Relaxed structures: P42/mnm SnO2(100) on R-3 SbI3(10-11)

7 cells of SnO2(100) on 2 of SbI3(10-11), with [01-2] along [1-10-1]; the film is strained by +3.7% and −2.7% in the plane and −0.8% along its normal. The learned potential PET-MAD placed the film on the substrate, for up to three pairs of terminations. DFT then relaxed up to 6 Å on each side of the interface, with the rest of the substrate held and the rest of the film rigid, and the same atoms of each slab alone.

The interface (36 I, 112 O, 12 Sb and 56 Sn atoms), relaxed in r2SCAN+rVV10:
216
Lattice="3.7157 7.2386 0 -11.1472 7.2386 0 0 0 51.2" pbc="T T F"
I -4.948 4.489 6.793
I -8.664 11.727 6.793
I -6.276 8.444 7.864
I 1.156 8.444 7.864
Sb -3.978 6.519 8.385
Sb -7.694 13.757 8.385
I -1.313 5.066 8.957
I -5.029 12.304 8.957
I -9.95 9.104 9.992
I -2.519 9.104 9.992
Sb -7.673 7.474 10.391
Sb -0.241 7.474 10.391
I -4.939 5.694 10.878
I 2.492 5.694 10.878
I -2.512 2.458 11.986
I -6.228 9.697 11.986
I -8.635 6.297 12.994
I -1.203 6.297 12.994
I 1.276 3.093 14.031
I -2.44 10.332 14.031
Sb -7.431 8.662 14.53
Sb 0 8.662 14.53
I -4.952 6.952 15.104
I 2.479 6.952 15.104
I -2.479 3.711 16.022
I -6.195 10.95 16.022
Sb 0 2.001 16.596
Sb -3.716 9.24 16.596
I -8.707 7.569 17.095
I -1.276 7.569 17.095
I -6.228 4.366 18.132
I 1.203 4.366 18.132
I -1.052 0.908 19.12
I -5.009 8.273 19.075
I -2.46 4.648 20.356
Sb -3.599 10.614 20.613
I -5.946 12.587 20.561
Sb 0.448 3.249 20.833
I -1.496 8.534 21.065
I -8.18 9.281 21.346
I -5.839 5.534 21.945
I 1.187 5.538 22.43
Sb -3.626 3.46 22.631
I -1.203 1.87 23.139
Sb -6.643 11.947 23.459
I -4.5 10.014 23.637
I -8.594 6.823 24.229
I -2.815 5.504 24.502
O -0.583 6.967 25.642
O -1.29 9.975 25.618
O -0.212 3.82 25.7
O -6.86 11.946 25.702
O -5.885 5.842 25.829
O -0.082 0.673 25.913
O -6.423 8.911 25.872
Sn -4.731 4.443 26.648
Sn -6.376 13.748 26.739
Sn 0.488 2.357 26.821
Sn 0.052 5.474 26.793
Sn -5.403 7.487 26.808
Sn -0.46 8.587 26.784
Sn -5.885 10.566 26.843
O -4.002 6.21 27.636
O -9.271 8.282 27.62
O -4.486 9.258 27.587
O -5.087 12.351 27.588
O -3.439 3.105 27.651
O 1.345 4.128 27.701
O 0.798 7.223 27.744
O -6.162 4.082 28.162
O -1.409 5.143 28.185
O -1.917 8.229 28.169
O -7.734 13.389 28.239
O -0.863 2.064 28.288
O -6.734 7.191 28.288
O -7.232 10.301 28.301
Sn -7.382 5.433 29.11
Sn -2.61 6.512 29.12
Sn -3.111 9.603 29.101
Sn -2.092 3.416 29.164
Sn 2.194 7.54 29.164
Sn -7.949 8.555 29.173
Sn -8.445 11.681 29.181
O -8.6 6.798 30.048
O -4.34 10.953 30.03
O -3.26 4.795 30.079
O 1.543 5.819 30.118
O -3.79 7.888 30.055
O 0.996 8.918 30.1
O -9.11 9.938 30.094
O -1.131 6.842 30.54
O -1.656 9.943 30.537
O -0.055 0.638 30.555
O -0.598 3.749 30.555
O -5.918 5.795 30.55
O -6.453 8.9 30.568
O -6.97 12.007 30.574
Sn 0.573 2.364 31.494
Sn -4.735 4.433 31.494
Sn 0.042 5.467 31.494
Sn -5.266 7.535 31.494
Sn -0.488 8.569 31.494
Sn -5.797 10.637 31.494
Sn -6.327 13.739 31.494
O -3.576 3.054 32.453
O 1.202 4.088 32.453
O -4.106 6.156 32.453
O 0.671 7.19 32.453
O -9.415 8.224 32.453
O -4.637 9.258 32.453
O -5.168 12.361 32.453
O -0.922 2.02 32.892
O -6.23 4.088 32.892
O -1.452 5.122 32.892
O -6.761 7.191 32.892
O -1.983 8.225 32.892
O -7.292 10.293 32.892
O -7.822 13.395 32.892
Sn -2.081 3.399 33.85
Sn -7.39 5.468 33.85
Sn -2.612 6.502 33.85
Sn 2.165 7.536 33.85
Sn -7.92 8.57 33.85
Sn -3.143 9.604 33.85
Sn -8.451 11.672 33.85
O -3.242 4.778 34.807
O 1.536 5.812 34.807
O -8.55 6.846 34.807
O -3.773 7.88 34.807
O 1.005 8.914 34.807
O -9.081 9.948 34.807
O -4.304 10.982 34.807
O -0.057 0.641 35.251
O -0.588 3.743 35.251
O -5.896 5.812 35.251
O -1.118 6.846 35.251
O -6.426 8.914 35.251
O -1.649 9.948 35.251
O -6.957 12.016 35.251
Sn 0.573 2.364 36.207
Sn -4.735 4.433 36.207
Sn 0.042 5.467 36.207
Sn -5.266 7.535 36.207
Sn -0.488 8.569 36.207
Sn -5.797 10.637 36.207
Sn -6.327 13.739 36.207
O -3.576 3.054 37.166
O 1.202 4.088 37.166
O -4.106 6.156 37.166
O 0.671 7.19 37.166
O -9.415 8.224 37.166
O -4.637 9.258 37.166
O -5.168 12.361 37.166
O -0.922 2.02 37.605
O -6.23 4.088 37.605
O -1.452 5.122 37.605
O -6.761 7.191 37.605
O -1.983 8.225 37.605
O -7.292 10.293 37.605
O -7.822 13.395 37.605
Sn -2.081 3.399 38.563
Sn -7.39 5.468 38.563
Sn -2.612 6.502 38.563
Sn 2.165 7.536 38.563
Sn -7.92 8.57 38.563
Sn -3.143 9.604 38.563
Sn -8.451 11.672 38.563
O -3.252 4.773 39.505
O 1.526 5.807 39.505
O -8.56 6.841 39.505
O -3.782 7.875 39.505
O 0.995 8.909 39.505
O -9.091 9.943 39.505
O -4.313 10.977 39.505
O -0.075 0.635 39.983
O -0.606 3.737 39.983
O -5.914 5.805 39.983
O -1.137 6.84 39.983
O -6.445 8.908 39.983
O -1.668 9.942 39.983
O -6.976 12.01 39.983
Sn 0.579 2.364 40.916
Sn -4.729 4.432 40.916
Sn 0.048 5.466 40.916
Sn -5.26 7.535 40.916
Sn -0.482 8.569 40.916
Sn -5.791 10.637 40.916
Sn -6.321 13.739 40.916
O -3.517 3.063 41.83
O 1.261 4.097 41.83
O -4.048 6.165 41.83
O 0.73 7.199 41.83
O -9.356 8.233 41.83
O -4.578 9.267 41.83
O -5.109 12.37 41.83
O -0.78 2.056 42.417
O -6.089 4.124 42.417
O -1.311 5.158 42.417
O -6.619 7.226 42.417
O -1.842 8.261 42.417
O -7.15 10.329 42.417
O -7.681 13.431 42.417
Sn -2.132 3.387 43.291
Sn -7.44 5.455 43.291
Sn -2.662 6.489 43.291
Sn 2.115 7.523 43.291
Sn -7.971 8.557 43.291
Sn -3.193 9.591 43.291
Sn -8.502 11.66 43.291
O -2.434 1.73 44.353
O -2.965 4.833 44.353
O 1.812 5.867 44.353
O -8.274 6.901 44.353
O -3.496 7.935 44.353
O -8.804 10.003 44.353
O -4.027 11.037 44.353

The strained slab of P42/mnm SnO2(100) alone (112 O and 56 Sn atoms), relaxed in r2SCAN+rVV10:
168
Lattice="3.7157 7.2386 0 -11.1472 7.2386 0 0 0 32" pbc="T T F"
O 0.2 0.689 6.686
O -0.331 3.791 6.687
O -5.64 5.859 6.687
O -0.862 6.893 6.687
O -6.17 8.961 6.687
O -1.393 9.995 6.687
O -6.701 12.064 6.687
Sn 0.515 2.348 7.741
Sn -4.793 4.416 7.742
Sn -0.016 5.45 7.741
Sn -5.324 7.519 7.742
Sn -0.546 8.553 7.742
Sn -5.855 10.621 7.742
Sn -6.386 13.723 7.741
O -3.433 3.091 8.611
O 1.344 4.126 8.611
O -3.964 6.194 8.611
O 0.813 7.228 8.611
O -9.272 8.262 8.611
O -4.495 9.296 8.611
O -5.026 12.399 8.611
O -0.862 2.031 9.203
O -6.171 4.098 9.203
O -1.393 5.133 9.203
O -6.702 7.201 9.203
O -1.924 8.235 9.203
O -7.233 10.303 9.203
O -7.763 13.406 9.203
Sn -2.08 3.398 10.114
Sn -7.388 5.466 10.114
Sn -2.611 6.5 10.114
Sn 2.167 7.535 10.114
Sn -7.919 8.569 10.114
Sn -3.142 9.603 10.114
Sn -8.45 11.671 10.114
O -3.264 4.771 11.049
O 1.513 5.806 11.049
O -8.572 6.84 11.049
O -3.795 7.873 11.049
O 0.982 8.908 11.049
O -9.103 9.942 11.049
O -4.325 10.975 11.049
O -0.072 0.635 11.523
O -0.603 3.737 11.523
O -5.911 5.806 11.523
O -1.133 6.84 11.523
O -6.442 8.908 11.523
O -1.664 9.942 11.523
O -6.973 12.01 11.523
Sn 0.57 2.365 12.463
Sn -4.738 4.433 12.463
Sn 0.039 5.467 12.463
Sn -5.269 7.535 12.463
Sn -0.492 8.569 12.463
Sn -5.8 10.637 12.463
Sn -6.331 13.74 12.463
O -3.579 3.054 13.422
O 1.198 4.088 13.422
O -4.11 6.156 13.422
O 0.667 7.19 13.422
O -9.418 8.225 13.422
O -4.641 9.259 13.422
O -5.172 12.361 13.422
O -0.925 2.02 13.861
O -6.233 4.088 13.861
O -1.456 5.122 13.861
O -6.764 7.191 13.861
O -1.987 8.225 13.861
O -7.295 10.293 13.861
O -7.826 13.395 13.861
Sn -2.085 3.4 14.82
Sn -7.393 5.468 14.82
Sn -2.616 6.502 14.82
Sn 2.162 7.536 14.82
Sn -7.924 8.57 14.82
Sn -3.146 9.604 14.82
Sn -8.455 11.672 14.82
O -3.245 4.778 15.776
O 1.532 5.812 15.776
O -8.554 6.846 15.776
O -3.776 7.88 15.776
O 1.001 8.915 15.776
O -9.084 9.949 15.776
O -4.307 10.983 15.776
O -0.06 0.641 16.22
O -0.591 3.744 16.22
O -5.899 5.812 16.22
O -1.122 6.846 16.22
O -6.43 8.914 16.22
O -1.653 9.948 16.22
O -6.961 12.016 16.22
Sn 0.57 2.365 17.176
Sn -4.738 4.433 17.176
Sn 0.039 5.467 17.176
Sn -5.269 7.535 17.176
Sn -0.492 8.569 17.176
Sn -5.8 10.637 17.176
Sn -6.331 13.74 17.176
O -3.579 3.054 18.135
O 1.198 4.088 18.135
O -4.11 6.156 18.135
O 0.667 7.19 18.135
O -9.418 8.225 18.135
O -4.641 9.259 18.135
O -5.172 12.361 18.135
O -0.925 2.02 18.574
O -6.233 4.088 18.574
O -1.456 5.122 18.574
O -6.764 7.191 18.574
O -1.987 8.225 18.574
O -7.295 10.293 18.574
O -7.826 13.395 18.574
Sn -2.085 3.4 19.532
Sn -7.393 5.468 19.532
Sn -2.616 6.502 19.532
Sn 2.162 7.536 19.532
Sn -7.924 8.57 19.532
Sn -3.146 9.604 19.532
Sn -8.455 11.672 19.532
O -3.255 4.773 20.474
O 1.522 5.807 20.474
O -8.563 6.841 20.474
O -3.786 7.875 20.474
O 0.991 8.909 20.474
O -9.094 9.943 20.474
O -4.317 10.977 20.474
O -0.079 0.635 20.952
O -0.609 3.737 20.952
O -5.918 5.806 20.952
O -1.14 6.84 20.952
O -6.448 8.908 20.952
O -1.671 9.942 20.952
O -6.979 12.01 20.952
Sn 0.576 2.364 21.885
Sn -4.732 4.433 21.885
Sn 0.045 5.467 21.885
Sn -5.263 7.535 21.885
Sn -0.486 8.569 21.885
Sn -5.794 10.637 21.885
Sn -6.325 13.739 21.885
O -3.52 3.063 22.8
O 1.257 4.097 22.8
O -4.051 6.165 22.8
O 0.726 7.199 22.8
O -9.359 8.233 22.8
O -4.582 9.268 22.8
O -5.113 12.37 22.8
O -0.784 2.056 23.386
O -6.092 4.124 23.386
O -1.315 5.159 23.386
O -6.623 7.227 23.386
O -1.846 8.261 23.386
O -7.154 10.329 23.386
O -7.685 13.431 23.386
Sn -2.135 3.387 24.26
Sn -7.443 5.455 24.26
Sn -2.666 6.489 24.26
Sn 2.111 7.524 24.26
Sn -7.974 8.558 24.26
Sn -3.197 9.592 24.26
Sn -8.505 11.66 24.26
O -2.438 1.731 25.322
O -2.969 4.833 25.322
O 1.809 5.867 25.322
O -8.277 6.901 25.322
O -3.5 7.935 25.322
O -8.808 10.004 25.322
O -4.03 11.038 25.322

The interface (36 I, 112 O, 12 Sb and 56 Sn atoms), relaxed in r2SCAN+rVV10:
216
Lattice="3.7157 7.2386 0 -11.1472 7.2386 0 0 0 53.76" pbc="T T F"
I -9.917 7.873 6.649
I -2.485 7.873 6.649
I -6.131 8.438 8.716
I 1.3 8.438 8.716
Sb -3.526 7 9.04
Sb -7.242 14.238 9.04
I -1.143 5.059 9.742
I -4.859 12.298 9.742
I -9.949 9.038 10.663
I -2.518 9.038 10.663
Sb -7.271 7.197 11.308
Sb 0.161 7.197 11.308
I -4.988 5.616 11.848
I 2.444 5.616 11.848
I -2.512 2.458 12.824
I -6.228 9.697 12.824
I -8.635 6.297 13.832
I -1.203 6.297 13.832
I 1.276 3.093 14.87
I -2.44 10.332 14.87
Sb -7.431 8.662 15.368
Sb 0 8.662 15.368
I -4.952 6.952 15.942
I 2.479 6.952 15.942
I -2.479 3.711 16.86
I -6.195 10.95 16.86
Sb 0 2.001 17.434
Sb -3.716 9.24 17.434
I -8.707 7.569 17.933
I -1.276 7.569 17.933
I -6.228 4.366 18.971
I 1.203 4.366 18.971
I -1.206 0.956 19.97
I -4.934 8.196 19.967
I -6.089 12.316 20.857
I -2.515 4.993 21.142
Sb -0.154 3.447 21.515
Sb -3.86 10.679 21.46
I -1.159 8.846 22.063
I -8.622 8.887 22.122
I -6.261 5.521 23.132
I 1.143 5.587 23.069
Sb -7.514 10.967 23.648
Sb -3.967 3.487 23.9
I -5.033 9.43 24.032
I -1.302 2.158 24.152
I -1.582 9.465 26.028
I -8.453 10.155 26.077
O -9.133 6.39 28.442
O -4.326 7.423 28.429
O -4.848 10.522 28.434
O -3.699 4.36 28.475
O 0.971 5.336 28.458
O 0.595 8.457 28.515
O -9.668 9.474 28.493
Sn -4.079 2.669 29.46
Sn 0.646 3.694 29.542
Sn -4.625 5.769 29.505
Sn 0.157 6.798 29.518
Sn -9.973 7.808 29.541
Sn -5.169 8.864 29.49
Sn -5.705 11.959 29.49
O -5.468 3.983 30.329
O -1.231 8.124 30.325
O -0.168 1.913 30.402
O -0.693 5.025 30.394
O -5.995 7.09 30.366
O -6.534 10.186 30.36
O -7.064 13.277 30.387
O -2.745 2.98 30.979
O 2.047 4.009 30.975
O -3.265 6.088 30.977
O 1.512 7.101 30.996
O -8.569 8.142 30.967
O -3.793 9.182 30.955
O -4.322 12.285 30.951
Sn -1.526 1.611 31.889
Sn -2.052 4.713 31.885
Sn 2.736 5.742 31.896
Sn -7.347 6.776 31.874
Sn -2.566 7.82 31.865
Sn -7.879 9.878 31.876
Sn -3.1 10.916 31.856
O -0.328 0.238 32.818
O -0.863 3.341 32.819
O -6.158 5.403 32.797
O -1.384 6.45 32.805
O -6.695 8.507 32.808
O -1.91 9.549 32.793
O -7.226 11.604 32.815
O -3.519 4.374 33.294
O 1.26 5.405 33.295
O -8.826 6.44 33.284
O -4.045 7.478 33.286
O 0.725 8.509 33.294
O -9.357 9.543 33.286
O -4.577 10.579 33.28
Sn 0.616 3.677 34.227
Sn -4.692 5.746 34.227
Sn 0.085 6.78 34.227
Sn -10.001 7.814 34.227
Sn -5.223 8.848 34.227
Sn -0.446 9.882 34.227
Sn -5.754 11.95 34.227
O -0.013 1.954 35.185
O -5.321 4.022 35.185
O -0.544 5.056 35.185
O -5.852 7.124 35.185
O -1.074 8.158 35.185
O -6.383 10.226 35.185
O -6.914 13.329 35.185
O -2.667 2.988 35.625
O -3.198 6.09 35.625
O 1.58 7.124 35.625
O -8.506 8.158 35.625
O -3.728 9.192 35.625
O -9.037 11.26 35.625
O -4.259 12.294 35.625
Sn -1.507 1.608 36.583
Sn -2.038 4.71 36.583
Sn 2.74 5.744 36.583
Sn -7.346 6.779 36.583
Sn -2.569 7.813 36.583
Sn -7.877 9.881 36.583
Sn -3.1 10.915 36.583
O -0.346 0.23 37.539
O -0.877 3.332 37.539
O -6.186 5.4 37.539
O -1.408 6.434 37.539
O -6.716 8.502 37.539
O -1.939 9.537 37.539
O -7.247 11.605 37.539
O -3.532 4.367 37.983
O 1.246 5.401 37.983
O -8.84 6.435 37.983
O -4.062 7.469 37.983
O 0.715 8.503 37.983
O -9.371 9.537 37.983
O -4.593 10.571 37.983
Sn 0.616 3.677 38.94
Sn -4.692 5.746 38.94
Sn 0.085 6.78 38.94
Sn -10.001 7.814 38.94
Sn -5.223 8.848 38.94
Sn -0.446 9.882 38.94
Sn -5.754 11.95 38.94
O -0.013 1.954 39.898
O -5.321 4.022 39.898
O -0.544 5.056 39.898
O -5.852 7.124 39.898
O -1.074 8.158 39.898
O -6.383 10.226 39.898
O -6.914 13.329 39.898
O -2.667 2.988 40.337
O -3.198 6.09 40.337
O 1.58 7.124 40.337
O -8.506 8.158 40.337
O -3.728 9.192 40.337
O -9.037 11.26 40.337
O -4.259 12.294 40.337
Sn -1.507 1.608 41.296
Sn -2.038 4.71 41.296
Sn 2.74 5.744 41.296
Sn -7.346 6.779 41.296
Sn -2.569 7.813 41.296
Sn -7.877 9.881 41.296
Sn -3.1 10.915 41.296
O -0.337 0.235 42.238
O -0.868 3.337 42.238
O -6.176 5.405 42.238
O -1.398 6.439 42.238
O -6.707 8.508 42.238
O -1.929 9.542 42.238
O -7.237 11.61 42.238
O -3.513 4.373 42.715
O 1.264 5.407 42.715
O -8.821 6.441 42.715
O -4.044 7.475 42.715
O 0.733 8.509 42.715
O -9.352 9.543 42.715
O -4.575 10.577 42.715
Sn 0.61 3.678 43.649
Sn -4.698 5.746 43.649
Sn 0.079 6.78 43.649
Sn -10.007 7.814 43.649
Sn -5.229 8.848 43.649
Sn -0.452 9.882 43.649
Sn -5.76 11.95 43.649
O -0.072 1.945 44.563
O -5.38 4.013 44.563
O -0.603 5.047 44.563
O -5.911 7.115 44.563
O -1.133 8.149 44.563
O -6.442 10.218 44.563
O -6.972 13.32 44.563
O -2.808 2.952 45.15
O 1.97 3.986 45.15
O -3.339 6.054 45.15
O 1.439 7.088 45.15
O -8.647 8.122 45.15
O -3.869 9.156 45.15
O -4.4 12.258 45.15
Sn -1.457 1.621 46.024
Sn -1.988 4.723 46.024
Sn 2.79 5.757 46.024
Sn -7.296 6.791 46.024
Sn -2.518 7.825 46.024
Sn -7.827 9.893 46.024
Sn -3.049 10.927 46.024
O -1.154 3.277 47.085
O -6.462 5.345 47.085
O -1.685 6.379 47.085
O 3.093 7.413 47.085
O -6.993 8.448 47.085
O -2.216 9.482 47.085
O -7.524 11.55 47.085
